Relaxed structures: amorphous SiO2/HfO2 with an oxide layer of 50% Mo and 50% Sr

Each slab has the added oxide between SiO2 below and HfO2 above. Learned potentials melted, quenched and relaxed it. DFT then relaxed only its middle, for up to 12 steps.

A slab (Hf24Mo4O112Si24Sr4), relaxed in r2SCAN:
168
Lattice="10.5 0 0 0 10.5 0 0 0 30" pbc="T T F"
O 1.223 1.496 5.385
O 0.797 4.043 5.378
O 8.543 4.627 5.354
O 10.306 6.548 5.376
O 5.775 4.204 5.614
O 3.434 2.932 5.669
O 0.224 9.252 5.713
Si 10.056 5 5.858
Si 1.808 2.898 5.994
Si 1.114 0.074 6.166
Si 7.151 4.893 6.178
O 6.842 6.506 6.21
O 2.092 7.518 6.206
O 2.669 10.062 6.219
Si 0.482 7.724 6.258
O 4.549 8.046 6.516
Si 4.738 3.371 6.572
Si 3.081 8.616 6.854
Si 5.918 7.465 7.147
O 5.706 2.26 7.342
O 0.391 0.531 7.534
O 10.038 4.964 7.489
O 1.788 3.089 7.631
O 7.397 4.171 7.624
O 6.677 8.809 7.628
O 8.363 1.619 7.719
O 4.088 4.281 7.768
O 0.072 7.45 7.833
Si 7.131 2.637 8.109
Si 9.507 0.617 8.342
O 5.611 6.534 8.439
O 2.691 8.867 8.419
O 8.942 9.605 8.446
Si 2.647 4.184 8.504
O 1.87 5.605 8.493
Si 0.286 5.98 8.514
Si 7.537 9.067 8.974
O 7.059 2.759 9.729
O 7.628 7.617 9.682
O 9.873 1.014 9.849
Si 6.289 6.745 9.917
Si 2.774 9.44 9.899
O 2.739 3.48 9.979
O 10.163 5.96 9.983
O 4.31 9.908 10.037
O 6.866 10.061 10.053
O 1.965 0.215 10.481
O 9.983 3.435 10.628
O 6.804 5.513 10.836
O 2.127 8.19 10.763
O 3.613 5.609 10.919
O 5.219 7.505 10.905
Si 5.544 10.319 10.973
Si 9.857 1.912 11.16
Si 10.334 4.891 11.174
Si 6.953 2.376 11.304
O 5.693 1.384 11.371
Si 2.812 4.272 11.393
O 1.334 4.887 11.739
O 8.379 1.793 11.838
Si 4.257 6.682 11.924
Si 1.867 0.517 12.096
O 0.595 1.56 12.171
Si 1.735 8.142 12.338
O 8.425 8.281 12.265
O 6.566 3.561 12.396
Si 6.586 5.183 12.418
O 9.453 5.299 12.433
O 5.366 9.581 12.398
O 3.299 0.771 12.777
O 3.254 3.716 12.8
O 1.393 9.623 12.839
O 5.157 5.79 12.945
O 0.513 7.261 12.943
O 3.127 7.403 12.887
Mo 9.058 7.058 13.216
O 7.5 5.869 13.568
Mo 4.742 10.41 14.025
O 6.056 1.002 14.211
Sr 1.774 5.398 14.232
Sr 4.662 3.104 14.61
O 8.876 7.502 14.884
O 5.107 9.036 15
O 3.666 0.813 15.303
O 7.04 3.083 15.813
O 0.229 4.539 15.917
O 3.235 4.649 16.105
Sr 8.275 5.319 16.123
O 2.756 7.3 16.074
O 6.031 6.47 16.578
O 0.065 8.027 16.664
Sr 6.862 8.839 16.86
Hf 4.24 6.129 17.147
Hf 3.378 0.797 17.303
O 2.064 2.224 17.303
O 4.974 2.31 17.276
Hf 1.53 4.114 17.259
Mo 1.621 7.94 17.335
Mo 6.728 2.558 17.459
O 2.165 9.672 17.461
O 7.604 1.064 17.857
O 4.961 9.858 17.874
O 7.699 3.983 18.094
O 1.591 6.058 18.058
O 4.424 4.942 18.729
O 3.87 7.532 18.761
O 0.623 4.059 19.145
O 1.247 8.009 19.233
O 7.832 6.225 19.306
O 7.678 9.333 19.253
O 3.768 0.926 19.358
O 0.736 0.801 19.469
O 6.34 2.545 19.743
Hf 4.468 9.395 19.707
Hf 0.663 6.088 20.044
Hf 7.718 0.774 20.068
Hf 7.765 4.298 20.101
O 8.944 2.495 20.233
Hf 4.385 6.197 20.265
Hf 0.589 2.469 20.4
Hf 0.651 9.52 20.361
Hf 7.817 7.757 20.465
O 5.659 7.871 20.544
Hf 4.384 2.202 20.606
O 9.839 7.76 20.606
O 5.858 0.144 20.824
O 2.559 2.843 20.796
O 2.461 5.679 20.822
O 5.97 4.979 20.907
O 9.537 5.032 20.904
O 2.59 9.701 20.881
O 9.346 10.373 20.948
O 0.712 1.24 22.472
O 4.219 1.236 22.466
O 7.724 1.237 22.467
O 0.722 6.492 22.48
O 4.228 6.491 22.472
O 7.723 6.49 22.476
O 0.72 3.966 22.67
O 4.223 3.963 22.657
O 7.722 3.962 22.666
O 0.718 9.212 22.672
O 4.219 9.211 22.666
O 7.722 9.209 22.668
Hf 5.971 10.325 22.949
Hf 2.473 5.082 22.956
Hf 5.973 5.08 22.954
Hf 9.47 5.081 22.962
Hf 2.469 10.329 22.955
Hf 9.469 10.329 22.956
Hf 4.221 2.494 24.048
Hf 0.719 2.494 24.056
Hf 7.72 2.489 24.053
Hf 0.72 7.745 24.066
Hf 4.221 7.742 24.059
Hf 7.72 7.742 24.062
O 2.468 1.202 24.423
O 5.971 1.197 24.418
O 9.466 1.198 24.429
O 5.972 6.447 24.432
O 9.47 6.449 24.438
O 2.479 6.45 24.431
O 2.474 3.642 24.478
O 5.968 3.639 24.479
O 9.468 3.641 24.486
O 2.47 8.893 24.486
O 5.97 8.891 24.482
O 9.468 8.893 24.49

A slab (Hf24Mo4O112Si24Sr4), relaxed in r2SCAN:
168
Lattice="10.5 0 0 0 10.5 0 0 0 30" pbc="T T F"
O 5.078 5.465 5.321
O 4.267 8.167 5.268
O 4.216 2.88 5.396
O 3.462 0.288 5.511
O 9.48 2.924 5.708
O 1.594 2.156 5.79
O 6.843 3.628 5.76
Si 5.203 6.975 5.947
O 1.657 8.867 5.907
Si 5.261 3.991 6.021
O 6.788 7.422 6.049
Si 3.259 9.254 6.018
O 10.28 0.239 6.143
Si 3.172 1.799 6.067
O 8.656 5.58 6.23
Si 0.085 1.847 6.339
Si 8.335 3.964 6.335
O 9.494 8.159 6.279
Si 0.212 9.227 6.63
Si 8.275 7.118 6.711
O 4.516 6.729 7.387
O 4.916 3.97 7.634
O 3.715 9.208 7.588
O 3.427 1.845 7.678
O 0.013 2.103 7.941
O 8.313 3.641 7.915
O 0.502 9.185 8.249
O 8.092 7.309 8.331
Si 3.869 7.798 8.386
Si 4.4 2.756 8.607
Si 9.313 2.744 8.809
O 2.362 7.375 8.814
O 5.733 1.923 9.002
O 8.378 1.472 9.269
Si 1.024 8.113 9.337
O 10.43 6.925 9.437
O 3.443 3.47 9.661
Si 8.829 6.973 9.733
O 4.831 7.731 9.715
Si 6.919 1.725 10.095
O 9.616 3.479 10.251
O 8.177 5.618 10.268
O 7.013 3.28 10.614
O 1.156 9.073 10.68
Si 8.275 4.181 10.962
O 8.685 8.012 10.988
Si 3.37 4.18 11.097
O 4.347 5.479 11.146
O 6.947 0.642 11.218
Si 4.54 7.099 11.2
O 1.876 4.78 11.342
Sr 9.293 0.253 11.457
O 3.173 7.869 11.583
O 3.034 0.126 11.851
Si 2.295 9.178 11.883
O 3.756 2.933 12.065
O 0.041 6.622 12.229
O 5.545 7.385 12.434
Si 9.277 7.671 12.527
O 8.25 4.315 12.563
Si 1.069 5.415 12.593
Si 3.201 1.537 12.734
O 1.648 1.869 13.027
O 9.386 9.105 13.177
O 1.615 8.821 13.321
O 0.354 4.187 13.354
O 9.619 1.722 13.544
O 8.348 6.75 13.48
O 2.163 6.088 13.606
Si 0.421 2.597 13.802
Si 7.816 5.268 13.781
O 4.209 1.281 13.952
O 6.229 5.472 14.081
Si 2.206 7.606 14.254
O 3.788 8.054 14.283
Mo 5.423 7.188 14.393
O 6.495 8.395 14.855
Sr 8.476 0.088 14.998
O 8.45 4.653 15.164
O 0.88 2.773 15.37
O 1.613 7.424 15.706
O 2.374 0.626 15.792
Hf 4.419 1.229 15.913
O 4.811 6.542 16.058
O 6.134 3.381 16.172
O 8.884 8.385 16.162
O 6.404 0.695 16.269
Sr 1.659 4.929 16.481
Mo 7.645 3.918 16.709
O 10.402 0.35 16.819
O 8.572 2.467 16.803
Mo 1.179 1.513 16.87
O 3.591 2.727 16.962
O 7.245 6.043 17.072
O 4.327 10.047 17.076
O 10.021 6.106 17.221
Mo 8.676 7.168 17.341
Sr 2.154 9.071 17.274
O 0.462 2.918 17.809
Hf 5.26 6.611 18.049
Hf 6.041 10.319 18.017
O 6.522 8.285 18.206
O 2.132 0.923 18.416
O 7.943 4.125 18.645
O 5.362 4.666 18.564
O 3.595 7.582 18.643
O 2.585 4.562 18.734
Hf 4.059 3.156 18.917
O 7.685 1.065 18.974
O 5.063 1.336 18.983
O 8.905 7.981 18.977
Hf 9.382 2.488 19.213
O 1.061 9.127 19.845
O 10.388 3.949 20.133
O 6.059 6.494 20.102
O 10.458 1.159 20.151
O 0.965 6.594 20.234
Hf 6.879 4.619 20.348
O 6.039 9.845 20.311
Hf 1.812 0.745 20.392
Hf 2.688 7.867 20.385
Hf 7.104 8.203 20.363
Hf 6.527 1.361 20.546
Hf 1.632 4.644 20.458
O 5.537 3.18 20.615
Hf 10.078 7.968 20.631
O 2.769 2.673 20.672
O 8.098 2.79 20.925
O 8.538 6.463 20.995
O 8.658 9.424 21.036
O 3.194 9.761 20.999
O 3.266 6.104 21.062
O 1.868 0.999 22.595
O 7.118 0.996 22.595
O 1.868 4.497 22.597
O 7.115 4.498 22.597
O 1.868 7.998 22.594
O 7.118 7.994 22.594
O 4.396 0.998 22.796
O 9.648 0.995 22.795
O 4.396 4.5 22.795
O 9.646 4.492 22.796
O 4.397 7.998 22.793
O 9.646 7.995 22.793
Hf 3.285 2.749 23.079
Hf 8.535 2.743 23.081
Hf 3.284 6.249 23.08
Hf 8.535 6.244 23.079
Hf 3.285 9.747 23.08
Hf 8.536 9.746 23.079
Hf 0.624 0.993 24.183
Hf 5.871 0.996 24.182
Hf 0.622 4.492 24.182
Hf 5.87 4.498 24.183
Hf 0.621 7.994 24.181
Hf 5.873 7.996 24.181
O 1.919 2.745 24.553
O 4.725 2.75 24.608
O 7.166 2.745 24.552
O 9.978 2.743 24.607
O 1.919 6.248 24.553
O 7.17 6.249 24.554
O 9.979 6.244 24.605
O 4.728 6.25 24.607
O 1.919 9.745 24.553
O 4.727 9.746 24.607
O 7.168 9.749 24.551
O 9.978 9.744 24.606

A slab (Hf24Mo4O112Si24Sr4), relaxed in r2SCAN:
168
Lattice="10.5 0 0 0 10.5 0 0 0 30" pbc="T T F"
O 6.141 0.869 5.236
O 5.346 5.989 5.414
O 4.824 8.987 5.357
O 8.602 1.873 5.523
O 6.362 3.542 5.463
O 3.577 0.885 5.856
Si 7.016 2.098 5.863
Si 4.957 0.007 5.964
O 0.947 1.643 5.997
O 10.083 3.88 5.986
O 9.335 6.486 6.047
Si 5.143 7.518 6.024
O 1.465 5.712 6.09
Si 9.977 2.309 6.332
Si 5.979 4.816 6.392
Si 10.425 5.354 6.542
O 6.708 7.78 6.504
O 1.809 9.721 6.649
Si 2.174 0.802 6.677
Si 7.979 6.825 6.922
O 3.753 7.246 6.887
O 7.331 5.355 7.112
Si 2.366 6.455 7.241
O 6.782 2.084 7.475
O 5.356 10.391 7.562
O 5.014 4.557 7.673
O 1.222 7.476 7.786
O 9.706 1.882 7.878
Si 1.21 9.049 7.996
O 10.347 5.186 8.158
O 8.545 7.534 8.242
Si 6.513 0.741 8.333
O 2.41 1.189 8.273
O 10.334 9.829 8.271
O 2.702 5.34 8.368
O 7.905 10.429 8.351
Si 9.359 0.531 8.712
Si 4.13 4.897 8.989
O 2.207 9.33 9.263
Si 2.506 0.361 9.692
O 6.226 1.126 9.843
Si 10.215 5.153 9.759
O 4.549 6.239 9.832
Si 8.289 7.285 9.802
O 4.096 3.676 10.037
O 8.787 5.808 10.157
O 9.379 0.873 10.289
O 6.772 7.259 10.31
O 10.095 3.688 10.433
O 3.869 0.468 10.532
O 9.094 8.467 10.539
O 0.803 6.031 10.601
O 1.418 0.819 10.788
Si 5.296 0.902 11.117
Si 5.561 6.51 11.068
Si 10.465 0.796 11.481
Si 4.522 3.778 11.622
O 5.638 5.024 11.771
O 5.316 2.329 11.91
Si 9.736 3.574 12.04
Si 9.299 8.596 12.14
O 5.849 10.267 12.117
Si 0.733 6.194 12.247
O 5.284 7.634 12.253
O 10.443 2.112 12.435
O 10.158 9.966 12.376
O 8.274 3.622 12.585
O 3.409 3.891 12.702
O 10.037 7.27 12.661
O 0.232 4.691 12.772
O 7.823 8.662 12.812
O 2.051 6.675 12.923
Si 6.222 8.885 12.905
Sr 6.634 2.889 13.99
Sr 1.83 3.055 14.113
Sr 3.489 7.804 14.314
O 5.765 8.912 14.425
O 8.138 1.154 14.659
O 3.881 1.506 14.879
O 0.576 1.022 14.958
O 3.768 5.43 15.488
Mo 9.513 0.689 15.665
O 0.473 4.579 15.728
O 9.254 9.491 16.046
O 3.507 9.509 16.153
O 5.941 3.933 16.296
Mo 3.822 0.699 16.416
Sr 6.88 9.151 16.561
Mo 4.905 5.227 16.771
Mo 0.384 5.811 16.912
O 9.336 6.667 17.032
O 1.884 6.785 17.029
O 5.805 6.755 17.023
O 5.52 0.927 17.097
O 2.424 1.499 17.206
O 9.313 1.608 17.19
O 4.145 5.219 18.491
O 0.396 5.205 18.625
O 3.905 0.071 18.939
O 7.474 0.112 18.88
O 0.472 0.116 18.977
O 7.436 5.442 19.01
O 7.43 7.963 18.965
O 0.489 2.62 19.106
O 4.011 2.592 19.074
O 7.426 2.629 19.078
O 3.986 7.777 19.075
Hf 5.738 1.337 19.221
Hf 9.219 1.374 19.224
Hf 2.241 6.773 19.224
O 0.44 7.751 19.151
Hf 2.175 1.325 19.291
Hf 5.791 6.68 19.334
Hf 9.087 6.681 19.286
O 2.26 5.163 20.414
Hf 3.988 3.928 20.517
Hf 0.472 3.959 20.533
Hf 7.457 4.008 20.504
Hf 0.443 9.307 20.519
Hf 3.951 9.302 20.516
Hf 7.468 9.348 20.52
O 9.311 5.19 20.646
O 5.605 5.191 20.692
O 5.706 10.446 20.729
O 2.205 10.408 20.809
O 9.202 10.439 20.761
O 2.232 7.894 20.947
O 9.121 7.903 20.948
O 2.23 2.664 20.994
O 5.718 2.662 20.984
O 9.211 2.677 20.96
O 5.754 7.917 20.965
O 0.46 3.804 22.649
O 3.953 3.806 22.647
O 7.462 3.803 22.646
O 0.459 9.053 22.644
O 3.954 9.056 22.644
O 7.461 9.054 22.642
O 0.463 1.277 22.839
O 3.962 1.281 22.838
O 7.463 1.279 22.84
O 0.464 6.526 22.84
O 3.961 6.53 22.839
O 7.463 6.528 22.834
Hf 2.211 2.398 23.132
Hf 5.713 2.396 23.13
Hf 9.214 2.395 23.131
Hf 2.212 7.647 23.13
Hf 5.714 7.645 23.125
Hf 9.214 7.645 23.127
Hf 0.463 5.06 24.233
Hf 3.962 5.063 24.23
Hf 7.464 5.062 24.227
Hf 0.462 10.309 24.229
Hf 3.961 10.312 24.228
Hf 7.463 10.308 24.227
O 2.211 3.77 24.604
O 5.711 3.771 24.598
O 9.213 3.768 24.602
O 2.209 9.02 24.6
O 5.712 9.019 24.593
O 9.211 9.017 24.596
O 2.213 0.962 24.658
O 5.712 0.96 24.657
O 9.213 0.958 24.658
O 2.215 6.213 24.66
O 5.715 6.211 24.654
O 9.211 6.211 24.656

A slab (Hf24Mo4O112Si24Sr4), relaxed in r2SCAN:
168
Lattice="10.5 0 0 0 10.5 0 0 0 30" pbc="T T F"
O 1.266 4.502 5.223
O 0.423 7.21 5.331
O 9.204 5.132 5.399
O 2.024 1.841 5.548
O 6.231 4.824 5.588
O 1.295 9.807 5.616
O 7.524 7.031 5.656
O 6.347 9.361 5.737
Si 0.225 5.643 5.787
O 9.134 9.117 5.771
O 3.734 3.728 5.932
Si 7.704 5.474 5.994
Si 2.143 3.384 6.052
Si 0.193 8.676 6.056
O 3.873 10.435 6.14
Si 7.675 8.526 6.218
Si 2.305 0.413 6.282
Si 4.957 4.532 6.616
Si 5.14 9.681 6.813
O 4.251 5.845 7.254
O 0.579 5.734 7.381
O 7.866 5.01 7.543
O 1.551 3.405 7.593
O 4.654 8.32 7.552
O 0.396 8.59 7.648
O 5.615 3.677 7.833
O 7.579 8.41 7.843
O 2.048 0.667 7.865
O 5.914 10.472 8.014
O 7.849 2.363 8.282
Si 4.088 7.032 8.342
Si 7.139 3.821 8.362
Si 1.022 4.642 8.505
O 2.556 7.418 8.692
Si 7.001 9.549 8.838
Si 1.189 8.236 8.996
O 10.373 1.414 9.123
O 8.311 10.419 9.13
Si 1.341 0.702 9.296
Si 8.763 1.438 9.305
O 10.234 4.674 9.53
O 2.23 4.921 9.576
O 4.867 6.631 9.695
O 0.096 7.351 9.812
O 1.359 9.633 9.816
O 7.175 4.251 9.916
O 2.336 1.607 10.184
O 6.352 9.058 10.22
Si 10.173 5.983 10.547
O 8.412 1.831 10.823
Si 2.141 4.968 11.223
O 8.696 6.028 11.184
Si 7.498 4.945 11.327
Si 4.856 6.434 11.313
O 3.501 5.663 11.749
O 0.841 5.845 11.671
Si 2.007 1.937 11.75
O 1.805 3.544 11.843
O 6.139 5.614 11.823
Si 5.922 9.157 11.783
O 5.952 2.176 11.888
O 4.984 7.864 12.049
Si 7.554 2.242 12.095
O 0.869 0.991 12.221
O 4.921 10.356 12.169
O 7.935 3.801 12.428
O 7.293 9.364 12.63
O 3.348 1.828 12.685
Si 4.872 1.349 12.802
O 7.973 1.349 13.391
Sr 1.002 9.529 13.48
Si 7.923 10.226 13.874
O 5.185 1.492 14.361
O 9.351 9.826 14.385
O 1.55 7.167 14.471
O 0.5 1.375 14.881
O 6.425 7.105 14.864
O 10.053 5.017 15.04
O 2.333 4.509 15.141
O 3.508 10.129 15.123
O 6.869 10.174 15.103
Sr 8.493 3.116 15.216
Mo 1.113 5.731 15.393
Sr 2.968 2.232 15.507
O 6.541 4.405 15.511
Mo 5.162 10.408 15.816
Mo 6.484 6.033 16.175
O 0.632 9.306 16.239
Mo 0.026 0.451 16.301
Sr 2.875 8.292 16.728
O 5.205 9.002 16.807
O 8.926 1.096 16.892
O 4.906 1.191 17.032
O 4.943 6.233 17.121
O 8.067 6.24 17.074
O 1.29 6.3 17.12
O 1.36 1.24 17.237
O 6.695 2.221 18.931
O 3.176 7.429 18.943
O 3.13 10.164 18.925
O 10.19 10.26 18.93
O 3.187 2.189 19.013
O 10.166 2.321 19.021
O 3.156 4.912 19.015
O 6.586 4.914 19.001
O 6.572 7.434 19.04
O 6.696 10.248 19.006
O 10.126 5.261 19.059
Hf 8.206 6.155 19.145
Hf 4.952 1.05 19.247
Hf 8.411 1.109 19.235
Hf 1.533 6.108 19.217
Hf 1.434 1.132 19.334
Hf 4.89 6.267 19.296
O 1.176 7.795 20.3
O 8.649 7.806 20.27
Hf 6.651 8.893 20.447
Hf 3.199 3.584 20.538
Hf 6.657 3.583 20.52
Hf 10.134 3.709 20.503
Hf 3.148 8.89 20.455
Hf 10.147 9.092 20.55
O 4.944 2.456 20.761
O 8.417 2.508 20.754
O 1.403 2.555 20.797
O 4.862 7.773 20.751
O 8.342 5.04 20.937
O 4.885 10.273 20.907
O 4.894 5.013 20.968
O 1.425 5.052 20.962
O 1.432 10.303 20.976
O 8.413 10.322 20.951
O 3.152 3.898 22.629
O 6.656 3.889 22.632
O 10.152 3.893 22.629
O 3.147 9.144 22.628
O 6.653 9.14 22.634
O 10.144 9.143 22.632
O 3.152 1.168 22.83
O 6.653 1.165 22.837
O 10.15 1.168 22.833
O 3.15 6.42 22.814
O 6.649 6.414 22.822
O 10.147 6.417 22.819
Hf 1.399 0.054 23.118
Hf 4.9 0.054 23.124
Hf 8.401 0.051 23.125
Hf 1.399 5.303 23.107
Hf 4.898 5.301 23.112
Hf 8.399 5.298 23.112
Hf 3.153 2.639 24.215
Hf 6.654 2.636 24.219
Hf 10.154 2.639 24.217
Hf 3.149 7.884 24.208
Hf 6.651 7.881 24.212
Hf 10.148 7.882 24.211
O 1.403 1.488 24.646
O 1.401 3.928 24.58
O 4.9 3.927 24.584
O 8.404 3.926 24.587
O 1.4 6.732 24.634
O 4.897 6.732 24.638
O 8.399 6.73 24.639
O 1.395 9.173 24.583
O 4.895 9.172 24.587
O 8.398 9.17 24.592
O 4.902 1.488 24.651
O 8.404 1.486 24.653

A slab (Hf24Mo4O112Si24Sr4), relaxed in r2SCAN:
168
Lattice="10.5 0 0 0 10.5 0 0 0 30" pbc="T T F"
O 4.432 2.27 5.189
O 1.666 3.479 5.306
O 6.175 0.134 5.475
O 9.395 3.806 5.534
O 7.003 2.709 5.607
Si 5.783 1.675 5.916
Si 3.135 2.977 5.922
O 8.606 9.774 5.858
O 7.207 5.324 6.149
O 6.801 7.912 6.131
O 0.163 8.031 6.181
Si 0.353 3.848 6.258
Si 7.929 3.869 6.26
Si 7.053 9.508 6.301
O 0.58 0.2 6.415
O 3.737 4.37 6.487
O 2.503 6.864 6.634
Si 10.016 9.482 6.598
O 2.725 1.775 6.928
O 0.433 5.36 6.874
Si 6.63 6.561 7.036
Si 0.928 6.899 7.087
Si 3.577 5.791 7.233
O 5.041 6.431 7.325
Si 1.262 1.297 7.417
O 0.365 2.667 7.404
O 5.627 1.62 7.551
O 8.175 3.65 7.846
O 6.676 9.743 7.874
O 9.646 9.429 8.166
O 7.392 6.573 8.481
Si 6.426 0.661 8.608
O 0.65 7.372 8.643
O 2.892 5.455 8.665
O 1.536 0.612 8.846
O 7.923 1.244 8.871
Si 7.967 3.008 9.282
Si 10.038 8.322 9.348
Si 8.082 5.942 9.84
O 8.771 4.411 9.927
O 5.852 0.267 10.094
O 9.085 7.219 10.111
O 6.646 3.083 10.224
Si 3.135 5.241 10.197
Si 1.14 0.129 10.36
O 4.482 4.392 10.372
O 0.128 9.35 10.454
O 1.783 4.461 10.616
O 6.797 5.696 10.841
Si 5.941 4.322 11.042
O 3.256 6.611 11.06
O 2.48 10.101 11.055
O 0.503 1.338 11.254
Si 6.098 10.086 11.555
O 7.253 8.979 11.809
O 4.73 9.379 11.997
Si 1.27 4.443 12.133
O 10.329 3.735 12.255
Si 3.217 9.67 12.427
Si 10.342 2.132 12.506
O 5.721 3.977 12.602
Si 2.846 6.678 12.635
O 8.821 1.656 12.652
O 6.401 0.692 12.758
O 1.402 5.918 12.783
O 2.328 3.438 12.866
O 8.607 6.886 12.922
O 2.643 8.232 13.038
O 3.935 5.795 13.452
O 3.008 0.244 13.578
Si 7.791 0.895 13.647
Mo 7.666 8.124 13.556
O 0.608 1.887 13.944
Si 4.947 4.597 13.898
O 5.996 7.674 13.927
O 8.463 9.923 14.003
O 4.109 3.362 14.635
Sr 0.743 10.001 14.625
Mo 2.187 2.892 14.683
O 7.35 1.702 14.945
O 6.093 5.078 14.92
Sr 4.886 0.895 14.952
O 0.171 7.612 14.979
O 7.951 7.613 15.439
O 1.429 4.155 15.469
O 2.587 1.653 15.924
Hf 6.037 6.809 16.023
O 4.067 6.617 16.174
O 4.965 9.147 16.198
Sr 7.84 3.662 16.352
O 2.256 9.488 16.388
Mo 9.889 7.269 16.482
O 9.305 5.628 16.619
O 0.087 0.697 16.875
Hf 2.8 7.768 17.054
O 9.306 8.796 17.248
O 6.927 0.126 17.313
O 6.669 5.471 17.421
O 0.993 7.002 17.543
Hf 1.89 0.563 17.736
Mo 5.543 9.607 17.826
Hf 8.911 0.286 17.872
O 6.32 7.926 18.039
O 4.23 0.448 18.227
O 8.445 2.2 18.45
O 3.845 8.327 18.602
O 1.634 2.216 18.752
O 1.259 9.846 19.217
Hf 6.879 6.051 19.284
O 8.63 7.038 19.439
O 4.821 2.92 19.502
O 8.775 10.153 19.683
O 5.837 9.756 19.82
O 4.872 6.049 19.866
Sr 0.606 6.175 19.856
O 10.078 4.063 20.104
Hf 4.809 1.081 20.344
Hf 8.419 2.815 20.333
O 7.168 4.392 20.258
O 2.471 4.566 20.437
Hf 1.234 2.926 20.478
Hf 4.601 8.139 20.46
Hf 4.372 4.317 20.723
Hf 8.403 8.543 20.673
O 3.509 9.908 20.856
O 6.616 1.762 21.104
O 2.736 7.544 21.089
O 6.578 7.526 21.074
Hf 1.625 9.375 21.057
O 10.113 1.797 21.158
O 3.096 2.013 21.188
O 10.275 8.11 21.19
O 1.324 0.427 22.741
O 4.826 0.431 22.741
O 8.332 0.427 22.741
O 1.323 5.677 22.742
O 4.822 5.68 22.74
O 8.332 5.679 22.741
O 1.324 2.956 22.937
O 4.82 2.958 22.934
O 8.321 2.956 22.939
O 1.32 8.206 22.941
O 4.82 8.207 22.937
O 8.318 8.205 22.939
Hf 3.071 1.844 23.224
Hf 6.57 1.846 23.226
Hf 10.072 1.843 23.224
Hf 3.069 7.095 23.226
Hf 6.568 7.094 23.227
Hf 10.069 7.093 23.227
Hf 1.323 4.429 24.326
Hf 4.821 4.43 24.325
Hf 8.324 4.429 24.326
Hf 1.321 9.68 24.326
Hf 4.821 9.68 24.326
Hf 8.321 9.679 24.326
O 3.071 0.475 24.697
O 6.573 0.474 24.696
O 10.073 0.473 24.699
O 10.073 3.283 24.748
O 3.071 5.725 24.699
O 6.572 5.723 24.696
O 10.074 5.724 24.701
O 3.073 3.284 24.751
O 6.569 3.284 24.75
O 3.072 8.535 24.752
O 6.567 8.533 24.754
O 10.069 8.533 24.751
